Relaxed structures from a DFT study of Ti(OMe)4 adsorbed on bare RuAl(110)

They can include metastable forms and reference structures, such as a clean host or a free molecule. Learned potentials proposed many of the starting structures, and made any amorphous part.

A slab (Al32C4H12O4Ru32Ti), relaxed in r2SCAN+rVV10 with the first 32 atoms held:
85
Lattice="11.9071 0 0 -5.9535 8.4196 0 0 0 30" pbc="T T F"
Al 1.488 0 5
Al 4.465 0 5
Al 7.442 0 5
Al 10.419 0 5
Ru 0 2.105 5
Ru 2.977 2.105 5
Ru 5.954 2.105 5
Ru 8.93 2.105 5
Al -1.488 4.21 5
Al 1.488 4.21 5
Al 4.465 4.21 5
Al 7.442 4.21 5
Ru -2.977 6.315 5
Ru 0 6.315 5
Ru 2.977 6.315 5
Ru 5.954 6.315 5
Ru 0 0 7.105
Ru 2.977 0 7.105
Ru 5.954 0 7.105
Ru 8.93 0 7.105
Al -1.488 2.105 7.105
Al 1.488 2.105 7.105
Al 4.465 2.105 7.105
Al 7.442 2.105 7.105
Ru -2.977 4.21 7.105
Ru 0 4.21 7.105
Ru 2.977 4.21 7.105
Ru 5.954 4.21 7.105
Al -4.465 6.315 7.105
Al -1.488 6.315 7.105
Al 1.488 6.315 7.105
Al 4.465 6.315 7.105
Al 10.361 0.002 9.103
Al 1.527 0.002 9.182
Al 4.48 -0.001 9.188
Ru 0.021 2.11 9.247
Ru 2.963 2.097 9.224
Ru 5.964 2.104 9.186
Ru 8.925 2.116 9.176
Al -1.482 4.222 9.188
Al 1.486 4.214 9.194
Al 4.468 4.201 9.173
Al 7.443 4.211 9.169
Ru -2.993 6.327 9.227
Ru 0.01 6.314 9.191
Ru 2.979 6.305 9.183
Ru 5.97 6.312 9.249
Al 1.499 8.417 9.207
Ru 11.823 0.011 11.177
Ru 3.01 0.001 11.341
Al 7.481 2.038 11.292
Al 4.479 2.082 11.259
Al -1.52 2.174 11.253
Ru 5.973 4.12 11.259
Ru 2.997 4.218 11.258
Ru 8.898 4.199 11.256
Ru -0.002 4.294 11.31
Al -1.486 6.322 11.268
Al 1.529 6.35 11.293
Al 4.456 6.252 11.284
Ru 0.026 8.409 11.278
Ru 3.078 8.412 11.304
Al 1.482 2.146 11.438
Al 7.403 6.289 11.432
H -0.195 3.566 13.247
Ti 0.896 0.002 13.335
O 1.258 2.04 13.321
O 7.102 6.369 13.276
O -3.092 8.387 13.451
H 9.559 0.128 13.883
C 0.554 3.082 13.947
H 7.942 4.616 13.974
H 4.769 0.273 14.146
H 3.706 1.702 14.208
C 3.745 0.614 14.34
H 1.238 3.858 14.296
C 7.858 5.672 14.26
H -3.045 6.1 14.347
O 11.502 0.071 14.596
H -0.05 2.697 14.773
C 4.176 8.335 14.808
H 3.95 7.307 15.111
H 7.347 5.74 15.224
H 3.472 0.368 15.372
H 9.785 0.602 15.59

A slab (Al32C4H12O4Ru32Ti), relaxed in r2SCAN+rVV10 with the first 32 atoms held:
85
Lattice="11.9071 0 0 -5.9535 8.4196 0 0 0 30" pbc="T T F"
Al 1.488 0 5
Al 4.465 0 5
Al 7.442 0 5
Al 10.419 0 5
Ru 0 2.105 5
Ru 2.977 2.105 5
Ru 5.954 2.105 5
Ru 8.93 2.105 5
Al -1.488 4.21 5
Al 1.488 4.21 5
Al 4.465 4.21 5
Al 7.442 4.21 5
Ru -2.977 6.315 5
Ru 0 6.315 5
Ru 2.977 6.315 5
Ru 5.954 6.315 5
Ru 0 0 7.105
Ru 2.977 0 7.105
Ru 5.954 0 7.105
Ru 8.93 0 7.105
Al -1.488 2.105 7.105
Al 1.488 2.105 7.105
Al 4.465 2.105 7.105
Al 7.442 2.105 7.105
Ru -2.977 4.21 7.105
Ru 0 4.21 7.105
Ru 2.977 4.21 7.105
Ru 5.954 4.21 7.105
Al -4.465 6.315 7.105
Al -1.488 6.315 7.105
Al 1.488 6.315 7.105
Al 4.465 6.315 7.105
Al 1.432 4.213 9.104
Al 7.44 0.012 9.175
Al 10.422 0 9.175
Ru -0.003 2.096 9.179
Ru 2.999 2.104 9.247
Ru 5.935 2.119 9.222
Ru 8.941 2.104 9.187
Al -1.478 4.212 9.206
Al 4.501 4.215 9.182
Al 7.459 4.21 9.188
Ru -2.966 6.316 9.188
Ru 0 6.328 9.181
Ru 2.991 6.321 9.249
Ru 5.942 6.305 9.229
Al -4.455 8.411 9.187
Al -1.492 8.418 9.19
Ru 2.894 4.202 11.182
Ru 11.891 0.011 11.256
Ru 8.936 0.092 11.258
Al 1.467 2.038 11.261
Al 7.445 2.129 11.256
Al -1.45 2.157 11.295
Ru -2.949 4.211 11.28
Ru 0.097 4.208 11.301
Ru 5.988 4.221 11.338
Al -4.449 6.308 11.266
Al -1.448 6.27 11.29
Al 1.469 6.373 11.28
Ru -2.968 8.34 11.311
Ru 0.008 8.41 11.259
Al 4.462 2.077 11.44
Al 4.423 6.355 11.43
H 2.803 0.648 13.255
O 4.251 2.179 13.327
Ti 3.887 4.216 13.339
O 4.125 6.271 13.274
O 5.851 4.255 13.447
C 3.548 1.137 13.956
H 0.64 4.071 13.987
H 4.944 8.027 13.987
H 7.764 3.952 14.128
H 6.698 2.525 14.211
H 4.234 0.365 14.308
C 6.741 3.614 14.333
H 5.893 6.554 14.33
C 4.881 6.967 14.259
O 2.606 4.165 14.619
H 2.942 1.524 14.78
C 1.245 4.384 14.856
H 1.053 5.447 15.033
H 4.382 6.876 15.227
H 6.477 3.869 15.367
H 0.919 3.813 15.732

A slab (Al32C4H12O4Ru32Ti), relaxed in r2SCAN+rVV10 with the first 32 atoms held:
85
Lattice="11.9071 0 0 -5.9535 8.4196 0 0 0 30" pbc="T T F"
Al 1.488 0 5
Al 4.465 0 5
Al 7.442 0 5
Al 10.419 0 5
Ru 0 2.105 5
Ru 2.977 2.105 5
Ru 5.954 2.105 5
Ru 8.93 2.105 5
Al -1.488 4.21 5
Al 1.488 4.21 5
Al 4.465 4.21 5
Al 7.442 4.21 5
Ru -2.977 6.315 5
Ru 0 6.315 5
Ru 2.977 6.315 5
Ru 5.954 6.315 5
Ru 0 0 7.105
Ru 2.977 0 7.105
Ru 5.954 0 7.105
Ru 8.93 0 7.105
Al -1.488 2.105 7.105
Al 1.488 2.105 7.105
Al 4.465 2.105 7.105
Al 7.442 2.105 7.105
Ru -2.977 4.21 7.105
Ru 0 4.21 7.105
Ru 2.977 4.21 7.105
Ru 5.954 4.21 7.105
Al -4.465 6.315 7.105
Al -1.488 6.315 7.105
Al 1.488 6.315 7.105
Al 4.465 6.315 7.105
Al 7.498 4.208 9.111
Al 1.476 0.009 9.182
Al 4.474 0 9.19
Al 10.43 -0.001 9.186
Ru -0.011 2.107 9.185
Ru 2.993 2.113 9.224
Ru 5.935 2.106 9.244
Ru 8.934 2.09 9.177
Al -1.5 4.21 9.204
Al 1.473 4.211 9.186
Al 4.432 4.208 9.186
Ru -2.974 6.327 9.177
Ru -0.01 6.315 9.189
Ru 2.993 6.305 9.228
Ru 5.934 6.311 9.243
Al 1.478 8.409 9.184
Ru 8.941 0.008 11.246
Ru 6.03 4.205 11.198
Ru -2.978 8.41 11.248
Ru -0.003 0.081 11.307
Al 7.467 2.049 11.257
Al 1.473 2.116 11.251
Al 10.383 2.153 11.289
Ru -0.03 4.213 11.276
Ru 2.939 4.208 11.336
Ru 8.837 4.215 11.3
Al -1.523 6.277 11.291
Al 1.477 6.303 11.268
Al -4.447 6.37 11.255
Ru 0.003 8.341 11.308
Al 4.479 2.07 11.441
Al 4.486 6.34 11.438
H 6.132 0.652 13.279
O 4.672 2.166 13.334
O 4.713 6.242 13.321
H 6.146 7.78 13.276
O 3.021 4.211 13.435
Ti 4.971 4.204 13.368
C 5.374 1.128 13.97
H 8.222 4.274 13.968
C 5.398 7.284 13.966
H 1.09 3.954 14.08
H 2.133 2.513 14.21
H 4.69 0.347 14.306
C 2.104 3.606 14.314
H 4.703 8.049 14.314
O 6.267 4.175 14.633
H 5.957 1.515 14.811
H 5.993 6.898 14.799
C 7.641 4.157 14.898
H 2.35 3.877 15.346
H 7.927 3.208 15.364
H 7.905 4.973 15.579

A slab (Al32C4H12O4Ru32Ti), relaxed in r2SCAN+rVV10 with the first 32 atoms held:
85
Lattice="11.9071 0 0 -5.9535 8.4196 0 0 0 30" pbc="T T F"
Al 1.488 0 5
Al 4.465 0 5
Al 7.442 0 5
Al 10.419 0 5
Ru 0 2.105 5
Ru 2.977 2.105 5
Ru 5.954 2.105 5
Ru 8.93 2.105 5
Al -1.488 4.21 5
Al 1.488 4.21 5
Al 4.465 4.21 5
Al 7.442 4.21 5
Ru -2.977 6.315 5
Ru 0 6.315 5
Ru 2.977 6.315 5
Ru 5.954 6.315 5
Ru 0 0 7.105
Ru 2.977 0 7.105
Ru 5.954 0 7.105
Ru 8.93 0 7.105
Al -1.488 2.105 7.105
Al 1.488 2.105 7.105
Al 4.465 2.105 7.105
Al 7.442 2.105 7.105
Ru -2.977 4.21 7.105
Ru 0 4.21 7.105
Ru 2.977 4.21 7.105
Ru 5.954 4.21 7.105
Al -4.465 6.315 7.105
Al -1.488 6.315 7.105
Al 1.488 6.315 7.105
Al 4.465 6.315 7.105
Al 1.49 0.002 9.195
Al 4.465 0.005 9.215
Al 7.436 0.002 9.19
Al 10.42 0.008 9.233
Ru -0.002 2.091 9.197
Ru 2.981 2.109 9.182
Ru 5.953 2.11 9.18
Ru 8.932 2.09 9.19
Al -1.489 4.204 9.176
Al 1.49 4.214 9.19
Al 4.458 4.216 9.181
Al 7.447 4.216 9.178
Ru -2.967 6.317 9.18
Ru -0.011 6.316 9.177
Ru 2.997 6.335 9.232
Ru 5.933 6.335 9.223
Al 7.447 2.14 11.246
Al 1.498 2.152 11.248
Ru 5.947 4.164 11.25
Al 1.466 6.26 11.229
Al 7.455 6.268 11.224
Al 4.466 2.054 11.282
Al 10.399 2.085 11.27
Ru -2.953 4.22 11.273
Ru -0.038 4.213 11.276
Ru 2.996 4.167 11.298
Al -1.488 6.343 11.294
Ru -3.003 8.414 11.283
Ru 0.024 8.411 11.282
Ru 0.059 0.042 11.418
Ru 8.862 0.021 11.406
Al 4.499 6.3 11.423
H 2.934 4.92 13.304
O 4.529 6.282 13.389
O 2.493 8.013 13.459
O -5.555 8.35 13.496
Ti 4.426 8.296 13.5
H 0.462 8.379 13.575
H -3.5 8.414 13.656
C 3.71 5.317 14.015
C 7.353 0.152 14.141
H -4.267 6.887 14.175
C -4.384 7.978 14.164
H 7.471 1.234 14.27
H 4.313 4.48 14.368
H -1.268 3.238 14.547
O 10.218 1.232 14.714
H 0.148 2.192 14.777
H 3.143 5.756 14.841
C -0.902 2.34 15.062
H 1.295 8.095 15.122
H -4.409 8.354 15.193
H -0.957 2.51 16.142

A slab (Al32C4H12O4Ru32Ti), relaxed in rev-vdW-DF2 with the first 32 atoms held:
85
Lattice="11.9714 0 0 -5.9857 8.465 0 0 0 30.162" pbc="T T F"
Al 1.496 0 5.027
Al 4.489 0 5.027
Al 7.482 0 5.027
Al 10.475 0 5.027
Ru 0 2.116 5.027
Ru 2.993 2.116 5.027
Ru 5.986 2.116 5.027
Ru 8.978 2.116 5.027
Al -1.496 4.233 5.027
Al 1.496 4.233 5.027
Al 4.489 4.233 5.027
Al 7.482 4.233 5.027
Ru -2.993 6.349 5.027
Ru 0 6.349 5.027
Ru 2.993 6.349 5.027
Ru 5.986 6.349 5.027
Ru 0 0 7.143
Ru 2.993 0 7.143
Ru 5.986 0 7.143
Ru 8.978 0 7.143
Al -1.496 2.116 7.143
Al 1.496 2.116 7.143
Al 4.489 2.116 7.143
Al 7.482 2.116 7.143
Ru -2.993 4.233 7.143
Ru 0 4.233 7.143
Ru 2.993 4.233 7.143
Ru 5.986 4.233 7.143
Al -4.489 6.349 7.143
Al -1.496 6.349 7.143
Al 1.496 6.349 7.143
Al 4.489 6.349 7.143
Al 1.531 0.001 9.237
Al 4.497 0 9.235
Al 10.427 0.001 9.155
Ru 5.995 2.114 9.234
Ru 8.973 2.124 9.225
Al -1.49 4.241 9.223
Al 1.494 4.235 9.233
Al 4.491 4.226 9.212
Al 7.485 4.234 9.211
Ru 0.008 6.35 9.238
Ru 2.993 6.341 9.232
Al 1.507 8.463 9.244
Ru 0.022 2.12 9.297
Ru 2.978 2.106 9.27
Ru 6.004 6.346 9.302
Ru -3.008 6.362 9.275
Ru 11.894 0.009 11.245
Al 4.494 2.094 11.339
Al -1.52 2.169 11.341
Ru 5.997 4.144 11.296
Ru 3.015 4.246 11.297
Ru 8.96 4.219 11.292
Ru -0.009 4.314 11.337
Ru 0.03 8.46 11.319
Ru 3.08 8.457 11.338
Ru 3.022 0.001 11.397
Al 7.521 2.06 11.376
Al 4.485 6.298 11.375
Al -1.498 6.362 11.353
Al 1.531 6.38 11.378
Al 1.494 2.166 11.523
Al 7.45 6.307 11.524
Ti 0.924 0.004 13.427
O 1.272 2.045 13.418
H -0.123 3.63 13.367
O 7.132 6.409 13.375
O -3.088 8.423 13.521
C 0.576 3.082 14.078
H 9.625 0.105 14.177
H 4.82 0.268 14.209
H 7.883 4.636 14.152
H 3.745 1.706 14.28
C 3.789 0.608 14.41
C 7.844 5.711 14.399
H 1.28 3.825 14.484
H -3.097 6.098 14.487
O 11.627 0.05 14.728
H -0.064 2.672 14.876
C 4.29 8.274 15.026
H 4.126 7.2 15.221
H 7.321 5.845 15.359
H 3.517 0.358 15.451
H 9.976 0.383 15.921

A slab (Al32C4H12O4Ru32Ti), relaxed in vdW-DF2 with the first 32 atoms held:
85
Lattice="12.2309 0 0 -6.1155 8.6486 0 0 0 30.816" pbc="T T F"
Al 1.528 0 5.136
Al 4.586 0 5.136
Al 7.644 0 5.136
Al 10.702 0 5.136
Ru 0 2.162 5.136
Ru 3.058 2.162 5.136
Ru 6.116 2.162 5.136
Ru 9.173 2.162 5.136
Al -1.529 4.324 5.136
Al 1.529 4.324 5.136
Al 4.586 4.324 5.136
Al 7.644 4.324 5.136
Ru -3.058 6.487 5.136
Ru 0 6.487 5.136
Ru 3.058 6.487 5.136
Ru 6.116 6.487 5.136
Ru 0 0 7.298
Ru 3.058 0 7.298
Ru 6.116 0 7.298
Ru 9.173 0 7.298
Al -1.528 2.162 7.298
Al 1.529 2.162 7.298
Al 4.586 2.162 7.298
Al 7.644 2.162 7.298
Ru -3.058 4.324 7.298
Ru 0 4.324 7.298
Ru 3.058 4.324 7.298
Ru 6.116 4.324 7.298
Al -4.586 6.487 7.298
Al -1.528 6.487 7.298
Al 1.529 6.487 7.298
Al 4.586 6.487 7.298
Al 1.567 0.001 9.439
Al 4.593 0.003 9.437
Al 7.653 0 9.44
Al 10.658 0.003 9.356
Ru 6.123 2.158 9.425
Ru 9.17 2.165 9.42
Al -1.531 4.331 9.401
Al 1.538 4.329 9.419
Al 4.586 4.319 9.404
Al 7.65 4.323 9.416
Ru 0.007 6.494 9.425
Ru 3.056 6.485 9.424
Ru 3.036 2.149 9.474
Ru 0.027 2.167 9.515
Ru -3.074 6.503 9.474
Ru 6.139 6.484 9.512
Ru 6.105 4.22 11.539
Ru -3.039 4.3 11.54
Ru 3.079 4.346 11.546
Ru -0.022 4.42 11.533
Ru 6.068 8.645 11.519
Ru 3.088 0.006 11.649
Al 4.581 2.132 11.578
Al 7.687 2.119 11.615
Al -1.553 2.197 11.594
Al 4.573 6.444 11.608
Al -1.534 6.522 11.589
Al 1.562 6.517 11.62
Ru 0.045 8.647 11.568
Ru 3.139 8.641 11.581
Al 1.503 2.269 11.847
Al 7.62 6.389 11.802
O 1.256 2.045 13.71
O 7.281 6.519 13.652
Ti -5.136 8.621 13.765
O -3.149 8.545 13.877
H 0.038 3.599 14.423
H 7.842 4.718 14.547
H 4.871 0.217 14.631
H 3.804 1.644 14.68
C 0.921 3.025 14.727
C 7.899 5.79 14.749
C 3.846 0.556 14.806
H 9.956 0.149 14.92
H 1.759 3.711 14.865
H -3.284 6.086 14.858
O 5.901 8.618 15.172
H 4.396 7.255 15.61
C 4.567 8.337 15.6
H 0.704 2.503 15.661
H 7.356 6.021 15.668
H 3.549 0.3 15.829
H 10.534 0.083 16.609
